Relaxed structures from a DFT study of interstitial He at the prismatic stacking fault on (11-20) in ZnO (P63mc)

They can include metastable forms and reference structures, such as a clean host or a free molecule. Learned potentials proposed many of the starting structures, and made any amorphous part.

A guest at one site (HeO120Zn120), relaxed in r2SCAN:
241
Lattice="10.4233 0 0 0 11.2085 0 -2.6058 0 24.4823" pbc="T T T"
Zn -0.001 0.935 0.694
O 3.233 0.935 0.695
Zn 5.211 0.935 0.694
O 8.444 0.935 0.693
O 0.627 4.67 0.694
Zn 2.605 4.67 0.695
O 5.839 4.67 0.694
Zn 7.817 4.671 0.694
Zn -0.001 6.537 0.694
O 3.233 6.538 0.696
Zn 5.211 6.538 0.694
O 8.444 6.538 0.694
O 0.627 10.276 0.693
Zn 2.605 10.276 0.696
O 5.839 10.276 0.694
Zn 7.816 10.276 0.693
O 0.627 1.869 2.311
Zn 2.605 1.87 2.311
O 5.838 1.869 2.311
Zn 7.816 1.87 2.31
Zn -0.001 3.737 2.311
O 3.233 3.738 2.312
Zn 5.211 3.737 2.312
O 8.444 3.738 2.311
O 0.627 7.473 2.31
Zn 2.605 7.474 2.311
O 5.838 7.473 2.311
Zn 7.816 7.474 2.31
Zn -0.001 9.34 2.309
O 3.233 9.341 2.311
Zn 5.211 9.341 2.31
O 8.444 9.341 2.309
Zn -0.001 0.935 3.929
O 3.232 0.938 3.93
Zn 5.211 0.935 3.928
O 8.444 0.938 3.928
O 0.627 4.671 3.928
Zn 2.605 4.674 3.928
O 5.838 4.671 3.928
Zn 7.816 4.674 3.928
Zn -0.001 6.538 3.926
O 3.233 6.541 3.928
Zn 5.211 6.539 3.927
O 8.444 6.541 3.927
O 0.627 10.277 3.923
Zn 2.605 10.279 3.926
O 5.838 10.276 3.925
Zn 7.816 10.279 3.923
O 0.627 1.868 5.546
Zn 2.605 1.875 5.546
O 5.838 1.868 5.546
Zn 7.816 1.876 5.544
Zn -0.001 3.735 5.546
O 3.233 3.743 5.547
Zn 5.211 3.736 5.546
O 8.445 3.742 5.546
O 0.627 7.472 5.543
Zn 2.606 7.479 5.544
O 5.839 7.472 5.545
Zn 7.817 7.478 5.543
Zn -0.001 9.339 5.538
O 3.233 9.346 5.543
Zn 5.211 9.34 5.542
O 8.445 9.346 5.54
O 0.629 10.275 7.15
Zn 7.816 10.294 7.148
Zn -0.001 0.931 7.161
O 3.234 0.949 7.166
Zn 5.21 0.931 7.161
O 8.446 0.949 7.163
O 0.629 4.663 7.164
Zn 2.605 4.683 7.16
O 5.84 4.665 7.163
Zn 7.816 4.681 7.16
Zn -0.001 6.527 7.153
O 3.234 6.548 7.16
Zn 5.21 6.529 7.156
O 8.446 6.546 7.158
Zn 2.605 10.293 7.152
O 5.84 10.274 7.155
O 0.637 1.863 8.78
Zn 2.614 1.883 8.794
O 5.852 1.865 8.777
Zn 7.829 1.882 8.793
Zn 0.01 3.731 8.794
Zn 5.221 3.732 8.793
O 3.245 3.751 8.778
O 8.457 3.751 8.779
O 0.64 7.468 8.765
Zn 2.615 7.487 8.785
O 5.851 7.467 8.77
Zn 7.827 7.485 8.781
Zn 0.007 9.333 8.767
Zn 5.221 9.334 8.777
O 3.247 9.353 8.763
O 8.456 9.352 8.758
Zn 0.03 0.974 10.387
O 3.271 1.001 10.387
Zn 5.24 0.973 10.378
O 8.481 0.988 10.381
O 0.663 4.624 10.383
Zn 2.634 4.649 10.375
O 5.876 4.622 10.383
Zn 7.846 4.65 10.377
Zn 0.027 6.584 10.368
O 3.269 6.61 10.381
Zn 5.24 6.583 10.374
O 8.48 6.611 10.379
O 0.683 10.215 10.351
Zn 2.657 10.249 10.366
O 5.859 10.219 10.375
Zn 7.83 10.231 10.359
O 0.656 0.985 12.249
O 5.88 0.991 12.248
Zn 7.849 0.967 12.245
O 3.27 4.626 12.244
O 8.481 4.632 12.247
O 0.664 6.625 12.239
O 5.876 6.613 12.244
Zn 0.054 10.152 12.185
O 3.268 10.213 12.245
O 8.474 10.163 12.203
Zn 2.62 0.964 12.257
Zn 0.025 4.667 12.251
Zn 5.241 4.652 12.252
Zn 2.635 6.586 12.252
Zn 7.847 6.593 12.25
Zn 5.24 10.241 12.253
Zn 0.036 1.948 13.83
Zn 5.224 1.881 13.838
O 8.447 1.897 13.846
Zn 2.636 3.739 13.84
Zn 7.816 3.749 13.838
Zn 5.223 7.487 13.844
Zn 2.613 9.335 13.844
Zn 7.827 9.331 13.842
He -0.865 11.202 13.833
O 3.244 1.864 13.853
O 0.657 3.791 13.855
O 5.839 3.755 13.853
Zn 0.011 7.484 13.85
O 3.247 7.466 13.859
O 8.458 7.464 13.863
O 0.639 9.349 13.858
O 5.852 9.356 13.859
O 0.624 0.944 15.462
Zn 2.598 0.927 15.47
O 5.844 0.944 15.465
Zn 7.82 0.927 15.468
Zn -0.003 4.693 15.484
O 3.237 4.667 15.475
Zn 5.213 4.685 15.477
O 8.446 4.669 15.473
Zn 2.607 6.531 15.475
Zn 7.817 6.534 15.479
O 0.631 6.554 15.478
O 5.841 6.551 15.471
Zn 0.028 10.253 15.534
O 3.233 10.268 15.474
Zn 5.212 10.288 15.477
O 8.441 10.25 15.5
Zn 0.003 1.868 17.081
O 3.235 1.864 17.085
Zn 5.213 1.871 17.084
O 8.446 1.863 17.084
O 0.628 3.739 17.087
Zn 2.606 3.731 17.088
O 5.841 3.739 17.086
Zn 7.819 3.731 17.086
Zn -0.002 7.465 17.104
O 3.236 7.463 17.092
Zn 5.213 7.472 17.092
O 8.445 7.465 17.098
O 0.646 9.326 17.125
Zn 2.627 9.334 17.098
O 5.828 9.343 17.093
Zn 7.806 9.331 17.104
O 0.627 0.935 18.705
Zn 2.606 0.934 18.705
O 5.841 0.937 18.704
Zn 7.819 0.932 18.704
O -1.978 4.663 18.707
Zn 0 4.663 18.71
O 3.234 4.665 18.707
Zn 5.212 4.668 18.707
O 0.629 6.53 18.717
Zn 2.607 6.532 18.71
O 5.839 6.536 18.709
Zn 7.817 6.53 18.714
O -1.979 10.271 18.716
Zn -0.002 10.277 18.727
O 3.235 10.276 18.715
Zn 5.213 10.278 18.714
O -1.978 1.865 20.323
Zn 0 1.866 20.325
O 3.233 1.866 20.324
Zn 5.212 1.867 20.323
O 0.628 3.732 20.327
Zn 2.606 3.733 20.325
O 5.839 3.735 20.325
Zn 7.817 3.732 20.325
O -1.978 7.469 20.328
Zn 0 7.469 20.33
O 3.233 7.47 20.326
Zn 5.211 7.471 20.326
O 0.628 9.336 20.336
Zn 2.606 9.338 20.329
O 5.839 9.339 20.328
Zn 7.817 9.336 20.331
O 0.627 0.933 21.943
Zn 2.606 0.933 21.941
O 5.839 0.934 21.941
Zn 7.817 0.933 21.941
O -1.979 4.668 21.942
Zn 0 4.668 21.943
O 3.233 4.669 21.942
Zn 5.211 4.669 21.942
O 0.628 6.535 21.946
Zn 2.606 6.536 21.943
O 5.839 6.537 21.943
Zn 7.817 6.535 21.945
O -1.979 10.274 21.946
Zn -0.001 10.274 21.949
O 3.233 10.274 21.945
Zn 5.211 10.274 21.944
O -1.979 1.868 23.558
Zn -0.001 1.868 23.559
O 3.233 1.868 23.559
Zn 5.211 1.868 23.558
O 0.627 3.735 23.561
Zn 2.605 3.735 23.56
O 5.839 3.736 23.559
Zn 7.817 3.735 23.56
O -1.979 7.471 23.56
Zn -0.001 7.472 23.561
O 3.233 7.472 23.56
Zn 5.211 7.472 23.559
O 0.628 9.339 23.564
Zn 2.605 9.339 23.561
O 5.839 9.339 23.56
Zn 7.816 9.339 23.561

A guest at one site (HeO120Zn120), relaxed in r2SCAN:
241
Lattice="10.4233 0 0 0 11.2085 0 -2.6058 0 24.4823" pbc="T T T"
Zn -0.015 0.932 0.715
O 3.25 0.922 0.736
Zn 5.231 0.935 0.706
O 8.43 0.937 0.703
O 0.627 4.675 0.696
Zn 2.607 4.673 0.692
O 5.838 4.674 0.695
Zn 7.816 4.675 0.694
Zn 0 6.543 0.693
O 3.231 6.545 0.694
Zn 5.21 6.542 0.695
O 8.445 6.543 0.694
O 0.625 10.275 0.707
Zn 2.601 10.269 0.711
O 5.839 10.273 0.7
Zn 7.817 10.274 0.7
O 0.626 1.87 2.327
Zn 2.602 1.874 2.336
O 5.84 1.874 2.324
Zn 7.817 1.875 2.322
Zn 0.001 3.739 2.313
O 3.231 3.74 2.314
Zn 5.21 3.741 2.313
O 8.445 3.742 2.312
O 0.627 7.47 2.316
Zn 2.604 7.469 2.317
O 5.839 7.471 2.315
Zn 7.817 7.473 2.314
Zn -0.002 9.337 2.32
O 3.233 9.336 2.323
Zn 5.211 9.339 2.317
O 8.444 9.341 2.317
Zn -0.001 0.932 3.94
O 3.234 0.934 3.944
Zn 5.212 0.934 3.936
O 8.444 0.936 3.936
O 0.627 4.669 3.933
Zn 2.605 4.673 3.933
O 5.839 4.67 3.932
Zn 7.817 4.673 3.931
Zn -0.001 6.536 3.932
O 3.234 6.539 3.934
Zn 5.212 6.538 3.932
O 8.444 6.541 3.932
O 0.627 10.273 3.936
Zn 2.605 10.275 3.937
O 5.839 10.274 3.933
Zn 7.817 10.277 3.933
Zn 0 3.733 5.55
Zn 5.212 3.734 5.549
O 8.445 3.741 5.549
Zn 7.818 7.477 5.549
O 0.628 1.866 5.555
Zn 2.606 1.873 5.558
O 5.84 1.867 5.554
Zn 7.817 1.873 5.552
O 3.234 3.74 5.551
O 0.628 7.469 5.55
Zn 2.606 7.476 5.551
O 5.84 7.47 5.551
Zn 0 9.336 5.552
O 3.234 9.343 5.554
Zn 5.212 9.337 5.55
O 8.445 9.344 5.551
Zn -0.001 0.923 7.165
O 3.236 0.941 7.171
Zn 5.212 0.924 7.164
O 8.447 0.942 7.167
O 0.63 4.663 7.166
Zn 2.606 4.682 7.163
O 5.842 4.663 7.166
Zn 7.817 4.682 7.162
Zn 0 6.527 7.162
O 3.236 6.546 7.167
Zn 5.212 6.528 7.162
O 8.447 6.546 7.166
O 0.63 10.267 7.167
Zn 2.606 10.285 7.165
O 5.842 10.267 7.167
Zn 7.817 10.286 7.163
O 0.641 1.861 8.778
Zn 2.617 1.879 8.795
O 5.852 1.861 8.779
Zn 7.828 1.879 8.793
Zn 0.011 3.728 8.793
O 3.247 3.746 8.778
Zn 5.223 3.728 8.793
O 8.458 3.746 8.777
O 0.641 7.463 8.777
Zn 2.617 7.482 8.793
O 5.852 7.463 8.778
Zn 7.828 7.482 8.792
Zn 0.011 9.33 8.793
O 3.247 9.349 8.779
Zn 5.223 9.331 8.793
O 8.458 9.349 8.777
Zn 0.029 0.966 10.376
O 3.271 0.993 10.385
Zn 5.241 0.967 10.377
O 8.482 0.993 10.383
O 0.665 4.611 10.385
Zn 2.635 4.638 10.379
O 5.876 4.611 10.386
Zn 7.847 4.638 10.378
Zn 0.029 6.572 10.378
O 3.271 6.599 10.386
Zn 5.241 6.572 10.378
O 8.482 6.599 10.385
O 0.665 10.214 10.384
Zn 2.635 10.241 10.378
O 5.876 10.215 10.385
Zn 7.847 10.241 10.377
O 0.665 0.993 12.244
O 5.876 0.994 12.247
O 3.27 4.612 12.249
O 8.482 4.611 12.248
O 0.665 6.599 12.247
O 5.876 6.599 12.248
O 3.271 10.215 12.248
O 8.482 10.214 12.246
Zn 2.635 0.968 12.254
Zn 7.846 0.967 12.252
Zn 0.029 4.638 12.255
Zn 5.241 4.639 12.256
Zn 2.635 6.572 12.256
Zn 7.846 6.572 12.255
Zn 0.029 10.241 12.253
Zn 5.241 10.242 12.255
Zn 0.009 1.88 13.833
Zn 5.222 1.879 13.838
Zn 2.616 3.728 13.841
Zn 7.827 3.728 13.84
Zn 0.01 7.482 13.84
Zn 5.222 7.483 13.841
Zn 2.616 9.331 13.84
Zn 7.827 9.33 13.838
O 3.246 1.861 13.853
O 8.457 1.861 13.85
O 0.64 3.746 13.855
O 5.851 3.747 13.856
O 3.246 7.464 13.856
O 8.457 7.463 13.855
O 0.641 9.348 13.852
O 5.852 9.35 13.855
O 0.63 0.94 15.456
Zn 2.605 0.924 15.467
O 5.84 0.943 15.464
Zn 7.816 0.923 15.463
Zn -0.001 4.682 15.47
O 3.235 4.664 15.468
Zn 5.211 4.682 15.472
O 8.446 4.663 15.467
O 0.63 6.545 15.466
Zn 2.606 6.528 15.471
O 5.84 6.547 15.467
Zn 7.816 6.527 15.47
Zn -0.001 10.285 15.466
O 3.235 10.268 15.467
Zn 5.21 10.286 15.47
O 8.446 10.267 15.464
Zn -0.004 1.877 17.064
O 3.234 1.872 17.075
Zn 5.212 1.878 17.077
O 8.443 1.867 17.072
O 0.626 3.743 17.085
Zn 2.605 3.738 17.087
O 5.84 3.745 17.086
Zn 7.818 3.736 17.087
Zn -0.001 7.472 17.082
O 3.233 7.469 17.084
Zn 5.211 7.475 17.085
O 8.444 7.467 17.083
O 0.628 9.339 17.075
Zn 2.606 9.336 17.082
O 5.838 9.343 17.082
Zn 7.816 9.334 17.078
O 0.644 0.923 18.664
Zn 2.625 0.934 18.694
O 5.824 0.938 18.697
Zn 7.802 0.93 18.684
O -1.979 4.674 18.703
Zn 0.001 4.674 18.708
O 3.232 4.673 18.705
Zn 5.21 4.676 18.706
O 0.625 6.546 18.706
Zn 2.604 6.541 18.705
O 5.839 6.544 18.705
Zn 7.818 6.542 18.707
O -1.981 10.273 18.692
Zn -0.004 10.27 18.689
O 3.234 10.272 18.699
Zn 5.211 10.276 18.7
Zn 0.025 1.84 20.259
O -1.989 1.854 20.286
O 3.229 1.872 20.319
Zn 5.21 1.874 20.32
O 0.621 3.742 20.326
Zn 2.597 3.741 20.324
O 5.838 3.742 20.325
Zn 7.817 3.744 20.322
O -1.981 7.488 20.318
Zn -0.004 7.496 20.313
O 3.233 7.483 20.316
Zn 5.211 7.485 20.317
O 0.625 9.36 20.318
Zn 2.604 9.351 20.322
O 5.839 9.352 20.322
Zn 7.817 9.356 20.319
O 0.622 0.948 21.941
Zn 2.598 0.942 21.941
O 5.838 0.944 21.941
Zn 7.816 0.942 21.941
He -0.887 2.809 21.941
O -1.989 4.718 21.941
O 3.229 4.679 21.941
Zn 5.211 4.679 21.941
Zn 0.025 4.75 21.941
O 0.644 6.591 21.941
Zn 2.625 6.555 21.941
O 5.824 6.553 21.941
Zn 7.802 6.567 21.941
O -1.979 10.283 21.941
Zn 0.001 10.291 21.941
O 3.232 10.282 21.941
Zn 5.21 10.284 21.941
Zn 0.025 1.839 23.623
O -1.989 1.855 23.595
O 3.229 1.872 23.563
Zn 5.211 1.873 23.562
O 0.621 3.742 23.556
Zn 2.597 3.742 23.558
O 5.838 3.742 23.557
Zn 7.817 3.744 23.56
O -1.981 7.489 23.563
Zn -0.004 7.495 23.569
O 3.233 7.484 23.565
Zn 5.211 7.484 23.564
O 0.626 9.36 23.564
Zn 2.604 9.351 23.56
O 5.839 9.352 23.559
Zn 7.817 9.357 23.562

A guest at one site (HeO120Zn120), relaxed in r2SCAN:
241
Lattice="10.4233 0 0 0 11.2085 0 -2.6058 0 24.4823" pbc="T T T"
Zn 0.006 0.934 0.692
O 3.239 0.935 0.693
Zn 5.218 0.934 0.693
O 8.451 0.935 0.693
O 0.633 4.669 0.695
Zn 2.612 4.67 0.694
O 5.845 4.669 0.695
Zn 7.824 4.669 0.696
Zn 0.006 6.537 0.692
O 3.239 6.538 0.692
Zn 5.218 6.537 0.692
O 8.451 6.537 0.692
O 0.633 10.275 0.693
Zn 2.612 10.275 0.693
O 5.845 10.275 0.693
Zn 7.823 10.275 0.693
O 0.633 1.867 2.311
Zn 2.612 1.868 2.311
O 5.845 1.867 2.312
Zn 7.824 1.868 2.311
Zn 0.006 3.735 2.313
O 3.239 3.736 2.313
Zn 5.218 3.735 2.313
O 8.451 3.736 2.314
O 0.634 7.471 2.309
Zn 2.612 7.472 2.309
O 5.845 7.471 2.31
Zn 7.824 7.472 2.31
Zn 0.006 9.339 2.309
O 3.239 9.34 2.31
Zn 5.218 9.339 2.31
O 8.451 9.34 2.309
Zn 0.006 0.931 3.928
O 3.239 0.934 3.929
Zn 5.218 0.931 3.929
O 8.451 0.934 3.929
O 0.633 4.668 3.932
Zn 2.612 4.671 3.931
O 5.846 4.667 3.932
Zn 7.824 4.67 3.934
Zn 0.006 6.536 3.925
O 3.24 6.539 3.927
Zn 5.218 6.535 3.926
O 8.451 6.538 3.926
O 0.634 10.272 3.927
Zn 2.612 10.275 3.927
O 5.845 10.271 3.927
Zn 7.824 10.274 3.926
O 0.636 1.864 5.546
Zn 2.614 1.871 5.547
O 5.844 1.862 5.548
Zn 7.822 1.87 5.545
Zn 0.006 3.73 5.548
O 3.241 3.738 5.549
O 0.634 7.468 5.544
Zn 2.613 7.474 5.544
O 5.846 7.467 5.546
Zn 7.825 7.472 5.545
Zn 0.006 9.337 5.544
O 3.239 9.343 5.546
Zn 5.218 9.335 5.545
O 8.451 9.341 5.545
Zn 5.22 3.731 5.55
O 8.451 3.737 5.554
Zn 0.006 6.513 7.148
Zn 0.005 0.935 7.163
O 3.24 0.948 7.169
Zn 5.217 0.929 7.165
O 8.453 0.95 7.166
O 0.636 4.648 7.172
Zn 2.613 4.671 7.166
O 5.849 4.651 7.173
Zn 7.826 4.66 7.178
O 3.242 6.536 7.156
Zn 5.218 6.515 7.152
O 8.453 6.527 7.155
O 0.635 10.276 7.158
Zn 2.611 10.291 7.155
O 5.847 10.272 7.159
Zn 7.823 10.293 7.153
O 0.638 1.857 8.795
Zn 2.618 1.876 8.803
O 5.859 1.857 8.786
Zn 7.839 1.87 8.809
Zn 0.025 3.737 8.817
O 3.249 3.745 8.791
Zn 5.228 3.725 8.808
O 8.465 3.745 8.814
O 0.65 7.459 8.752
Zn 2.622 7.479 8.776
O 5.855 7.459 8.762
Zn 7.829 7.475 8.767
Zn 0.012 9.317 8.766
O 3.251 9.345 8.763
Zn 5.225 9.325 8.776
O 8.463 9.336 8.752
Zn 0.038 0.858 10.341
Zn 5.244 0.943 10.373
O 8.48 0.905 10.358
O 3.273 0.969 10.382
O 5.882 4.63 10.39
O 0.667 4.662 10.395
Zn 2.633 4.66 10.381
Zn 7.849 4.692 10.39
Zn 0.032 6.61 10.371
O 3.276 6.618 10.382
Zn 5.243 6.59 10.374
O 8.483 6.643 10.387
O 0.679 10.145 10.388
Zn 2.651 10.211 10.38
O 5.868 10.186 10.387
Zn 7.838 10.185 10.37
He -0.836 2.803 11.317
O 0.667 0.943 12.238
Zn 7.849 0.913 12.244
O 5.882 0.975 12.243
O 5.868 6.628 12.247
O 0.679 6.668 12.245
O 8.484 10.17 12.246
Zn 2.633 0.946 12.252
O 3.273 4.636 12.251
Zn 0.038 4.747 12.292
Zn 5.244 4.662 12.26
O 8.48 4.7 12.275
Zn 2.651 6.603 12.253
Zn 7.838 6.629 12.263
Zn 0.032 10.203 12.262
O 3.276 10.195 12.251
Zn 5.243 10.223 12.259
Zn 0.025 1.868 13.816
O 3.249 1.86 13.842
Zn 5.228 1.88 13.825
O 8.465 1.86 13.819
O 0.638 3.748 13.838
Zn 2.618 3.729 13.831
O 5.859 3.748 13.847
Zn 7.839 3.735 13.824
Zn 0.012 7.497 13.867
O 3.251 7.468 13.871
Zn 5.225 7.488 13.857
O 8.463 7.478 13.881
Zn 2.622 9.335 13.857
Zn 7.829 9.339 13.866
O 0.65 9.355 13.881
O 5.855 9.355 13.871
Zn 2.613 0.934 15.467
Zn 7.826 0.945 15.455
O 0.636 0.957 15.462
O 5.849 0.955 15.46
Zn 0.005 4.67 15.471
O 3.24 4.657 15.464
Zn 5.217 4.676 15.468
O 8.453 4.656 15.468
O 0.635 6.537 15.475
Zn 2.611 6.522 15.478
O 5.847 6.542 15.474
Zn 7.823 6.52 15.48
Zn 0.006 10.301 15.485
O 3.242 10.278 15.477
Zn 5.218 10.299 15.481
O 8.453 10.286 15.478
Zn 0.006 1.875 17.085
O 3.241 1.867 17.084
Zn 5.22 1.874 17.083
O 8.451 1.869 17.08
O 0.636 3.741 17.087
Zn 2.614 3.734 17.087
O 5.844 3.743 17.086
Zn 7.822 3.736 17.088
Zn 0.006 7.477 17.089
O 3.239 7.471 17.087
Zn 5.218 7.478 17.088
O 8.451 7.473 17.088
O 0.634 9.346 17.09
Zn 2.613 9.339 17.089
O 5.846 9.347 17.088
Zn 7.825 9.342 17.088
O 0.633 0.938 18.702
Zn 2.612 0.935 18.702
O 5.846 0.938 18.701
Zn 7.824 0.935 18.699
O -1.972 4.671 18.705
Zn 0.006 4.674 18.705
O 3.239 4.671 18.704
Zn 5.218 4.674 18.705
O 0.634 6.542 18.706
Zn 2.612 6.539 18.707
O 5.845 6.542 18.706
Zn 7.824 6.54 18.707
O -1.972 10.276 18.707
Zn 0.006 10.278 18.708
O 3.24 10.275 18.707
Zn 5.218 10.278 18.707
O -1.973 1.869 20.319
Zn 0.006 1.87 20.321
O 3.239 1.869 20.321
Zn 5.218 1.87 20.32
O 0.633 3.738 20.322
Zn 2.612 3.737 20.322
O 5.845 3.738 20.322
Zn 7.824 3.737 20.322
O -1.972 7.474 20.324
Zn 0.006 7.474 20.324
O 3.239 7.473 20.324
Zn 5.218 7.475 20.324
O 0.634 9.342 20.324
Zn 2.612 9.341 20.324
O 5.845 9.343 20.323
Zn 7.824 9.342 20.324
O 0.633 0.936 21.939
Zn 2.612 0.935 21.939
O 5.845 0.936 21.938
Zn 7.824 0.936 21.938
O -1.973 4.67 21.941
Zn 0.006 4.671 21.941
O 3.239 4.67 21.941
Zn 5.218 4.671 21.941
O 0.634 6.539 21.941
Zn 2.612 6.538 21.941
O 5.845 6.539 21.94
Zn 7.823 6.538 21.941
O -1.972 10.276 21.941
Zn 0.006 10.276 21.941
O 3.239 10.276 21.941
Zn 5.218 10.277 21.941
O -1.973 1.868 23.557
Zn 0.006 1.869 23.557
O 3.239 1.868 23.558
Zn 5.218 1.869 23.557
O 0.633 3.737 23.558
Zn 2.612 3.736 23.559
O 5.845 3.737 23.559
Zn 7.823 3.736 23.558
O -1.972 7.473 23.558
Zn 0.006 7.473 23.558
O 3.239 7.473 23.558
Zn 5.218 7.473 23.558
O 0.633 9.341 23.558
Zn 2.612 9.341 23.558
O 5.845 9.341 23.557
Zn 7.824 9.341 23.558

A guest at one site (HeO120Zn120), relaxed in r2SCAN:
241
Lattice="10.4233 0 0 0 11.2085 0 -2.6058 0 24.4823" pbc="T T T"
Zn 0 0.939 0.694
O 3.229 0.946 0.694
Zn 5.204 0.94 0.694
O 8.445 0.942 0.694
He 1.719 2.807 0.694
O 0.618 4.716 0.694
Zn 2.632 4.748 0.694
O 5.836 4.677 0.694
Zn 7.818 4.677 0.694
Zn -0.014 6.565 0.694
O 3.251 6.589 0.694
Zn 5.232 6.553 0.694
O 8.431 6.551 0.694
O 0.628 10.281 0.694
Zn 2.608 10.288 0.694
O 5.839 10.28 0.694
Zn 7.817 10.282 0.694
O 0.618 1.852 2.348
O 5.836 1.87 2.317
Zn 7.817 1.872 2.315
Zn 0 3.742 2.313
O 3.228 3.74 2.309
Zn 5.204 3.739 2.312
O 8.445 3.74 2.311
O 0.626 7.486 2.317
Zn 2.602 7.493 2.322
O 5.84 7.481 2.319
Zn 7.818 7.483 2.318
Zn 5.211 9.348 2.313
Zn 0 9.354 2.316
O 3.232 9.358 2.317
O 8.445 9.35 2.313
Zn 2.632 1.838 2.376
Zn 5.231 0.932 3.941
O 8.43 0.936 3.939
O 0.627 4.672 3.932
Zn 2.607 4.672 3.927
O 5.839 4.671 3.93
Zn 7.817 4.674 3.929
Zn 0.001 6.54 3.929
O 3.231 6.544 3.929
Zn 5.21 6.539 3.931
O 8.445 6.542 3.931
O 0.626 10.272 3.943
Zn 2.602 10.267 3.946
O 5.84 10.27 3.936
Zn 7.817 10.274 3.935
Zn -0.015 0.928 3.95
O 3.25 0.92 3.972
Zn 0.001 3.734 5.548
Zn 5.21 3.736 5.548
O 8.446 3.743 5.549
O 0.626 1.865 5.563
Zn 2.602 1.875 5.571
O 5.84 1.87 5.56
Zn 7.817 1.876 5.558
O 3.232 3.741 5.55
O 0.627 7.466 5.552
Zn 2.605 7.47 5.553
O 5.839 7.467 5.551
Zn 7.817 7.474 5.55
Zn -0.002 9.332 5.556
O 3.234 9.337 5.56
Zn 5.211 9.334 5.553
O 8.444 9.342 5.553
Zn -0.003 0.921 7.172
O 3.235 0.938 7.179
Zn 5.21 0.923 7.168
O 8.445 0.941 7.171
O 0.628 4.661 7.168
Zn 2.604 4.68 7.165
O 5.84 4.662 7.167
Zn 7.816 4.681 7.163
Zn -0.002 6.525 7.164
O 3.235 6.543 7.17
Zn 5.211 6.527 7.164
O 8.446 6.545 7.168
O 0.628 10.265 7.171
Zn 2.604 10.283 7.169
O 5.84 10.266 7.169
Zn 7.815 10.285 7.165
O 0.639 1.859 8.784
Zn 2.614 1.878 8.802
O 5.851 1.859 8.783
Zn 7.826 1.878 8.797
Zn 0.009 3.726 8.794
O 3.245 3.744 8.78
Zn 5.221 3.726 8.794
O 8.456 3.745 8.778
O 0.639 7.461 8.779
Zn 2.615 7.48 8.795
O 5.851 7.462 8.78
Zn 7.827 7.481 8.794
Zn 0.009 9.328 8.797
O 3.245 9.346 8.783
Zn 5.221 9.33 8.795
O 8.456 9.348 8.78
Zn 0.027 0.965 10.382
O 3.27 0.992 10.391
Zn 5.24 0.966 10.381
O 8.481 0.992 10.388
O 0.663 4.609 10.387
Zn 2.634 4.636 10.38
O 5.875 4.61 10.387
Zn 7.845 4.636 10.379
Zn 0.028 6.57 10.38
O 3.269 6.597 10.388
Zn 5.239 6.571 10.38
O 8.481 6.597 10.387
O 0.663 10.212 10.388
Zn 2.634 10.239 10.382
O 5.875 10.213 10.388
Zn 7.845 10.24 10.38
O 3.269 4.609 12.25
O 8.481 4.609 12.249
O 0.664 6.596 12.249
O 5.875 6.597 12.249
O 8.481 10.212 12.249
O 0.664 0.991 12.25
Zn 2.634 0.964 12.26
O 5.875 0.991 12.251
Zn 7.845 0.965 12.257
Zn 0.028 4.635 12.256
Zn 5.24 4.636 12.257
Zn 2.634 6.57 12.257
Zn 7.845 6.57 12.256
Zn 0.028 10.238 12.257
O 3.27 10.212 12.251
Zn 5.24 10.239 12.257
Zn 0.01 1.877 13.84
Zn 5.222 1.877 13.842
Zn 2.616 3.726 13.842
Zn 7.827 3.726 13.841
Zn 0.01 7.479 13.842
Zn 5.222 7.48 13.842
Zn 2.616 9.328 13.843
Zn 7.827 9.328 13.841
O 3.246 1.859 13.857
O 8.457 1.858 13.855
O 0.64 3.744 13.857
O 5.852 3.744 13.857
O 3.246 7.461 13.858
O 8.457 7.461 13.857
O 0.64 9.346 13.856
O 5.852 9.347 13.857
O 0.63 0.939 15.464
Zn 2.606 0.921 15.471
O 5.841 0.94 15.467
Zn 7.817 0.921 15.469
Zn 0 4.679 15.472
O 3.236 4.661 15.469
Zn 5.211 4.68 15.473
O 8.447 4.661 15.468
O 0.63 6.544 15.468
Zn 2.606 6.526 15.473
O 5.841 6.544 15.469
Zn 7.817 6.525 15.472
Zn 0 10.283 15.471
O 3.236 10.265 15.468
Zn 5.211 10.284 15.472
O 8.447 10.265 15.467
Zn 0 1.871 17.078
O 3.235 1.864 17.082
Zn 5.212 1.871 17.083
O 8.446 1.864 17.079
O 0.629 3.738 17.084
Zn 2.607 3.731 17.086
O 5.84 3.738 17.085
Zn 7.818 3.731 17.085
Zn 0.001 7.473 17.085
O 3.235 7.468 17.085
Zn 5.213 7.475 17.086
O 8.446 7.467 17.084
O 0.629 9.34 17.081
Zn 2.607 9.335 17.085
O 5.84 9.342 17.084
Zn 7.818 9.334 17.083
O 0.629 0.932 18.691
Zn 2.607 0.931 18.699
O 5.84 0.934 18.699
Zn 7.817 0.929 18.695
O -1.978 4.667 18.702
Zn 0 4.67 18.702
O 3.234 4.668 18.703
Zn 5.212 4.671 18.704
O 0.629 6.536 18.701
Zn 2.607 6.535 18.703
O 5.84 6.539 18.703
Zn 7.818 6.534 18.702
O -1.977 10.271 18.699
Zn 0.001 10.273 18.698
O 3.234 10.272 18.702
Zn 5.212 10.275 18.702
O -1.979 1.868 20.308
Zn -0.002 1.872 20.3
O 3.235 1.872 20.312
Zn 5.213 1.873 20.313
O 0.627 3.738 20.321
Zn 2.606 3.739 20.323
O 5.841 3.74 20.323
Zn 7.82 3.737 20.322
O -1.978 7.468 20.319
Zn 0 7.466 20.318
O 3.234 7.469 20.32
Zn 5.212 7.47 20.321
O 0.629 9.333 20.312
Zn 2.607 9.336 20.318
O 5.839 9.338 20.318
Zn 7.817 9.334 20.314
O 0.646 0.919 21.899
Zn 2.627 0.933 21.929
O 5.825 0.935 21.932
Zn 7.803 0.929 21.919
O -1.977 4.673 21.939
Zn 0.003 4.67 21.944
O 3.234 4.672 21.941
Zn 5.212 4.672 21.941
O 0.627 6.542 21.942
Zn 2.606 6.539 21.94
O 5.841 6.541 21.941
Zn 7.82 6.541 21.942
O -1.979 10.272 21.928
Zn -0.003 10.266 21.924
O 3.235 10.27 21.935
Zn 5.212 10.272 21.935
Zn 0.026 1.836 23.494
O -1.987 1.852 23.522
Zn -0.003 7.493 23.548
O 3.231 1.87 23.555
Zn 5.212 1.871 23.555
O 0.623 3.739 23.562
Zn 2.599 3.739 23.559
O 5.84 3.74 23.561
Zn 7.819 3.742 23.557
O -1.979 7.486 23.554
O 3.235 7.482 23.552
Zn 5.213 7.482 23.553
Zn 2.605 9.349 23.558
O 5.84 9.35 23.558
O 0.627 9.358 23.554
Zn 7.819 9.354 23.555
